Relaxed point defects in WSe2AsP (P3m1)

Each is one defect in a periodic cell, named by the atoms that it adds and removes. Nearby atoms may have rearranged, and its site needn't be the most stable one. Unless it was free, the lattice is the bulk crystal's, which may come from another functional.

One interstitial H atom (As12HP12Se24W12, charge -1), relaxed in r2SCAN+rVV10:
61
Lattice="0 0 11.299 10.0542 5.8048 0 0 11.6096 0" pbc="T T T"
W -0.001 0.021 0.025
W 1.675 2.919 0.014
W 5.027 2.922 -0.001
W 0.002 5.825 0.006
W 3.349 5.822 0.007
W 6.703 5.827 0.005
W 1.676 8.724 0.026
W 5.024 8.727 0.014
W 8.377 8.727 0.009
W 3.367 11.638 0.04
W 6.703 11.63 0
W 8.373 14.53 0.004
Se 6.694 13.56 1.64
Se 3.357 1.968 1.669
Se 1.674 4.857 1.656
Se 5.028 4.857 1.651
Se 8.369 4.852 1.659
Se 3.349 7.753 1.667
Se 6.702 7.758 1.657
Se 10.05 7.76 1.667
Se 1.677 10.662 1.681
Se 5.04 10.659 1.669
Se 8.379 10.665 1.652
Se 10.044 13.56 1.66
As 8.241 14.483 4.598
As 4.977 2.961 4.939
As 6.672 11.619 4.911
As 1.624 2.927 4.977
As 3.301 5.842 5.001
As 6.665 5.85 4.958
As 4.966 8.709 4.991
As 8.339 8.736 4.952
As 3.293 11.619 5.049
As 10.047 11.635 4.958
As 10 17.336 5.115
As 1.535 8.783 5.161
P 8.338 12.722 6.108
P 6.784 15.446 6.125
P 1.635 1.04 6.344
P 3.295 3.897 6.296
P 1.624 6.763 6.342
P 4.991 6.776 6.308
P 8.308 6.825 6.298
P 6.661 9.695 6.264
P 9.993 9.7 6.279
P 5.035 12.628 6.251
P 3.361 9.682 6.371
P 0.005 9.759 6.621
H 1.033 10.389 7.416
Se 6.701 13.563 9.644
Se 3.348 1.948 9.667
Se 1.674 4.85 9.66
Se 5.027 4.858 9.652
Se 8.382 4.86 9.66
Se 0.003 7.762 9.661
Se 3.344 7.76 9.668
Se 6.697 7.764 9.66
Se 10.051 7.753 9.667
Se 1.702 10.674 9.724
Se 5.022 10.663 9.668
Se 8.379 10.662 9.653

One interstitial H atom (As12HP12Se24W12, atomic moments summing to 0.5 μB), relaxed in r2SCAN+rVV10:
61
Lattice="0 0 11.299 10.0542 5.8048 0 0 11.6096 0" pbc="T T T"
W 0.005 0.032 0.028
W 1.684 2.93 0.021
W 5.035 2.934 0.018
W 0.009 5.834 0.014
W 3.36 5.834 0.015
W 6.711 5.836 0.013
W 1.684 8.733 0.028
W 5.034 8.738 0.02
W 8.387 8.738 0.016
W 3.37 11.645 0.038
W 6.712 11.638 0.019
W 8.384 14.541 0.018
Se 0.005 1.966 1.67
Se 3.359 1.971 1.673
Se 1.684 4.868 1.662
Se 5.036 4.871 1.662
Se 8.38 4.867 1.665
Se 0.004 7.765 1.666
Se 3.359 7.766 1.669
Se 6.711 7.769 1.663
Se 1.682 10.671 1.677
Se 5.04 10.667 1.673
Se 8.39 10.672 1.663
Se 6.708 13.573 1.661
As 8.237 14.476 4.757
As 4.947 2.935 4.901
As 6.646 11.595 4.895
As 1.625 2.945 4.98
As 3.304 5.838 5.005
As 6.655 5.843 4.972
As 10.001 5.814 5.03
As 1.618 8.727 5.048
As 4.996 8.703 4.99
As 8.34 8.723 4.984
As 3.29 11.615 4.961
As 10.031 11.621 4.966
P 5 12.608 6.22
P 8.304 12.636 6.176
P 6.681 15.45 6.184
P 1.645 1.011 6.292
P 3.319 3.886 6.292
P 1.617 6.771 6.337
P 4.99 6.779 6.326
P 8.313 6.798 6.321
P 3.339 9.695 6.304
P 6.666 9.708 6.285
P 10.001 9.7 6.309
P 0.006 9.732 6.377
H 0.862 10.242 7.435
Se 0.007 1.962 9.674
Se 3.36 1.961 9.676
Se 1.684 4.862 9.67
Se 5.035 4.864 9.667
Se 8.387 4.865 9.67
Se 0.006 7.772 9.67
Se 3.356 7.771 9.674
Se 6.707 7.773 9.67
Se 1.698 10.68 9.712
Se 5.033 10.675 9.677
Se 8.384 10.674 9.667
Se 6.708 13.572 9.669
